Relaxed structures: Fm-3m RbCl(100) on Fm-3m LuN(100)

5 cells of RbCl(100) on 10 of LuN(100), with [031] along [01-2]; the film is strained by +1.8% and +1.8% in the plane and −0.2% along its normal. The learned potential PET-MAD placed the film on the substrate, for up to three pairs of terminations. DFT then relaxed up to 6 Å on each side of the interface, with the rest of the substrate held and the rest of the film rigid, and the same atoms of each slab alone.

The interface (30 Cl, 100 Lu, 100 N and 30 Rb atoms), relaxed in r2SCAN+rVV10:
260
Lattice="3.3346 10.0038 0 -10.0038 3.3346 0 0 0 53.76" pbc="T T F"
N 0.001 0.001 6.579
Lu -5.001 1.668 6.579
Lu -1.666 1.668 6.579
N -6.668 3.335 6.579
N -3.334 3.335 6.579
N 0.001 3.335 6.579
Lu -8.335 5.002 6.579
Lu -5.001 5.002 6.579
Lu -1.666 5.002 6.579
Lu 1.668 5.002 6.579
N -6.668 6.67 6.579
N -3.334 6.67 6.579
N 0.001 6.67 6.579
Lu -5.001 8.337 6.579
Lu -1.666 8.337 6.579
Lu 1.668 8.337 6.579
N -6.668 10.004 6.579
N -3.334 10.004 6.579
N 0.001 10.004 6.579
Lu -5.001 11.672 6.579
N -5.002 1.67 8.86
N -1.668 1.67 8.86
Lu -10.002 3.334 8.88
Lu -6.668 3.334 8.88
Lu -3.333 3.334 8.88
Lu 0.002 3.334 8.88
N -8.337 5.004 8.86
N -5.002 5.004 8.86
N -1.667 5.004 8.86
N 1.667 5.004 8.86
Lu -6.668 6.668 8.88
Lu -3.333 6.668 8.88
Lu 0.002 6.668 8.88
N -5.002 8.339 8.86
N -1.667 8.339 8.86
N 1.667 8.339 8.86
Lu -6.668 10.003 8.88
Lu -3.333 10.003 8.88
Lu 0.002 10.003 8.88
N -5.002 11.673 8.86
N 0 0 11.22
Lu -5.002 1.667 11.22
Lu -1.667 1.667 11.22
N -6.669 3.335 11.22
N -3.335 3.335 11.22
N 0 3.335 11.22
Lu -8.336 5.002 11.22
Lu -5.002 5.002 11.22
Lu -1.667 5.002 11.22
Lu 1.667 5.002 11.22
N -6.669 6.669 11.22
N -3.335 6.669 11.22
N 0 6.669 11.22
Lu -5.002 8.336 11.22
Lu -1.667 8.337 11.22
Lu 1.667 8.337 11.22
N -6.669 10.004 11.22
N -3.335 10.004 11.22
N 0 10.004 11.22
Lu -5.002 11.671 11.22
Lu 0 0 13.578
N -5.002 1.667 13.578
N -1.667 1.667 13.578
Lu -6.669 3.335 13.578
Lu -3.335 3.335 13.578
Lu 0 3.335 13.578
N -8.336 5.002 13.578
N -5.002 5.002 13.578
N -1.667 5.002 13.578
N 1.667 5.002 13.578
Lu -6.669 6.669 13.578
Lu -3.335 6.669 13.578
Lu 0 6.669 13.578
N -5.002 8.336 13.578
N -1.667 8.337 13.578
N 1.667 8.337 13.578
Lu -6.669 10.004 13.578
Lu -3.335 10.004 13.578
Lu 0 10.004 13.578
N -5.002 11.671 13.578
N 0 0 15.936
Lu -5.002 1.667 15.936
Lu -1.667 1.667 15.936
N -6.669 3.335 15.936
N -3.335 3.335 15.936
N 0 3.335 15.936
Lu -8.336 5.002 15.936
Lu -5.002 5.002 15.936
Lu -1.667 5.002 15.936
Lu 1.667 5.002 15.936
N -6.669 6.669 15.936
N -3.335 6.669 15.936
N 0 6.669 15.936
Lu -5.002 8.336 15.936
Lu -1.667 8.337 15.936
Lu 1.667 8.337 15.936
N -6.669 10.004 15.936
N -3.335 10.004 15.936
N 0 10.004 15.936
Lu -5.002 11.671 15.936
Lu 0 0 18.294
N -5.002 1.667 18.294
N -1.667 1.667 18.294
Lu -6.669 3.335 18.294
Lu -3.335 3.335 18.294
Lu 0 3.335 18.294
N -8.336 5.002 18.294
N -5.002 5.002 18.294
N -1.667 5.002 18.294
N 1.667 5.002 18.294
Lu -6.669 6.669 18.294
Lu -3.335 6.669 18.294
Lu 0 6.669 18.294
N -5.002 8.336 18.294
N -1.667 8.337 18.294
N 1.667 8.337 18.294
Lu -6.669 10.004 18.294
Lu -3.335 10.004 18.294
Lu 0 10.004 18.294
N -5.002 11.671 18.294
N 0 0 20.652
Lu -5.002 1.667 20.652
Lu -1.667 1.667 20.652
N -6.669 3.335 20.652
N -3.335 3.335 20.652
N 0 3.335 20.652
Lu -8.336 5.002 20.652
Lu -5.002 5.002 20.652
Lu -1.667 5.002 20.652
Lu 1.667 5.002 20.652
N -6.669 6.669 20.652
N -3.335 6.669 20.652
N 0 6.669 20.652
Lu -5.002 8.336 20.652
Lu -1.667 8.337 20.652
Lu 1.667 8.337 20.652
N -6.669 10.004 20.652
N -3.335 10.004 20.652
N 0 10.004 20.652
Lu -5.002 11.671 20.652
Lu 0 0 23.01
N -5.002 1.667 23.01
N -1.667 1.667 23.01
Lu -6.669 3.335 23.01
Lu -3.335 3.335 23.01
Lu 0 3.335 23.01
N -8.336 5.002 23.01
N -5.002 5.002 23.01
N -1.667 5.002 23.01
N 1.667 5.002 23.01
Lu -6.669 6.669 23.01
Lu -3.335 6.669 23.01
Lu 0 6.669 23.01
N -5.002 8.336 23.01
N -1.667 8.337 23.01
N 1.667 8.337 23.01
Lu -6.669 10.004 23.01
Lu -3.335 10.004 23.01
Lu 0 10.004 23.01
N -5.002 11.671 23.01
N -0.009 3.336 25.347
Lu -8.334 4.983 25.349
Lu 1.667 5.002 25.309
N -6.67 6.661 25.346
N 0.001 6.678 25.347
Lu -4.983 8.339 25.348
Lu 1.663 8.355 25.349
N -6.661 10.003 25.345
N 0 0 25.377
Lu -5.002 1.667 25.435
Lu -1.695 1.672 25.383
N -6.67 3.328 25.402
N -3.341 3.335 25.403
Lu -5.007 4.974 25.381
Lu -1.686 4.998 25.35
N -3.335 6.669 25.377
Lu -1.662 8.363 25.382
N -3.328 10.003 25.402
N 0.001 10.011 25.403
Lu -4.975 11.666 25.381
N 1.668 5.003 27.539
Lu -10.003 3.334 27.63
Lu 0.019 3.359 27.582
N -8.363 5.027 27.613
N -1.644 5.029 27.616
Lu -6.694 6.688 27.579
Lu -3.336 6.669 27.63
Lu 0.025 6.65 27.581
N -5.027 8.311 27.612
N 1.693 8.313 27.614
Lu -6.687 9.979 27.578
N -1.646 1.69 27.673
N -5.026 5.024 27.67
N -1.646 8.316 27.671
N -5.024 11.649 27.669
N -5.004 1.668 27.758
Lu -6.703 3.355 27.77
Lu -3.314 3.368 27.774
Lu -3.357 9.969 27.77
Lu 0.033 9.981 27.775
Cl -7.546 3.621 30.762
Cl -3.059 4.178 30.758
Cl -3.648 9.143 30.762
Cl 0.826 9.7 30.757
Rb -0.344 2.253 30.888
Rb -5.623 6.341 30.889
Rb -1.09 6.973 30.886
Rb -6.376 11.061 30.886
Cl 1.638 4.986 31.048
Rb -1.69 11.665 30.972
Cl -0.371 2.278 34.113
Rb -7.673 3.674 34.1
Rb -3.02 4.293 34.101
Cl -5.657 6.324 34.112
Cl -1.08 6.994 34.112
Rb -3.717 9.026 34.1
Rb 0.933 9.645 34.099
Cl -6.37 11.039 34.11
Rb 1.633 4.991 34.179
Cl -1.702 11.662 34.184
Rb -0.369 2.324 37.388
Cl -7.705 3.658 37.388
Cl -3.037 4.325 37.388
Cl 1.632 4.992 37.388
Rb -5.704 6.326 37.388
Rb -1.036 6.993 37.388
Cl -3.704 8.993 37.388
Cl 0.965 9.66 37.388
Rb -6.371 10.994 37.388
Rb -1.703 11.661 37.388
Cl -0.369 2.324 40.658
Rb -7.705 3.658 40.658
Rb -3.037 4.325 40.658
Rb 1.632 4.992 40.658
Cl -5.704 6.326 40.658
Cl -1.036 6.993 40.658
Rb -3.704 8.993 40.658
Rb 0.965 9.66 40.658
Cl -6.371 10.994 40.658
Cl -1.703 11.661 40.658
Rb -0.358 2.332 43.934
Cl -7.711 3.656 43.939
Cl -3.043 4.323 43.939
Cl 1.626 4.99 43.939
Rb -5.693 6.334 43.934
Rb -1.025 7.001 43.934
Cl -3.71 8.992 43.939
Cl 0.959 9.659 43.939
Rb -6.36 11.002 43.934
Rb -1.692 11.669 43.934
Cl -0.371 2.321 47.191
Rb -7.706 3.657 47.188
Rb -3.037 4.324 47.188
Rb 1.631 4.991 47.188
Cl -5.707 6.323 47.191
Cl -1.038 6.99 47.191
Rb -3.704 8.992 47.188
Rb 0.964 9.659 47.188
Cl -6.373 10.991 47.191
Cl -1.705 11.658 47.191

The strained slab of Fm-3m RbCl(100) alone (30 Cl and 30 Rb atoms), relaxed in r2SCAN+rVV10:
60
Lattice="3.3346 10.0038 0 -10.0038 3.3346 0 0 0 30.24" pbc="T T F"
Rb -0.371 2.322 6.966
Cl -7.707 3.659 6.959
Cl -3.047 4.329 6.953
Cl 1.631 4.992 6.96
Rb -5.703 6.329 6.97
Rb -1.032 6.992 6.963
Cl -3.704 8.995 6.972
Cl 0.956 9.665 6.964
Rb -6.373 10.991 6.969
Rb -1.708 11.669 6.965
Cl -0.37 2.327 10.203
Rb -7.708 3.654 10.209
Rb -3.036 4.322 10.204
Rb 1.643 4.989 10.205
Cl -5.699 6.329 10.204
Cl -1.035 6.989 10.193
Rb -3.688 8.994 10.215
Rb 0.959 9.662 10.205
Cl -6.368 10.995 10.197
Cl -1.706 11.664 10.203
Rb -0.373 2.326 13.484
Cl -7.71 3.66 13.484
Cl -3.041 4.327 13.484
Cl 1.627 4.994 13.484
Rb -5.709 6.328 13.484
Rb -1.04 6.995 13.484
Cl -3.708 8.995 13.484
Cl 0.96 9.662 13.484
Rb -6.376 10.996 13.484
Rb -1.707 11.663 13.484
Cl -0.373 2.326 16.755
Rb -7.71 3.66 16.755
Rb -3.041 4.327 16.755
Rb 1.627 4.994 16.755
Cl -5.709 6.328 16.755
Cl -1.04 6.995 16.755
Rb -3.708 8.995 16.755
Rb 0.96 9.662 16.755
Cl -6.376 10.996 16.755
Cl -1.707 11.663 16.755
Rb -0.362 2.334 20.031
Cl -7.716 3.659 20.036
Cl -3.047 4.325 20.036
Cl 1.621 4.992 20.036
Rb -5.697 6.336 20.031
Rb -1.029 7.003 20.031
Cl -3.714 8.994 20.036
Cl 0.954 9.661 20.036
Rb -6.364 11.004 20.031
Rb -1.696 11.671 20.031
Cl -0.376 2.323 23.287
Rb -7.71 3.659 23.284
Rb -3.042 4.326 23.284
Rb 1.627 4.993 23.284
Cl -5.711 6.325 23.287
Cl -1.042 6.992 23.287
Rb -3.709 8.994 23.284
Rb 0.96 9.661 23.284
Cl -6.378 10.993 23.287
Cl -1.709 11.66 23.287
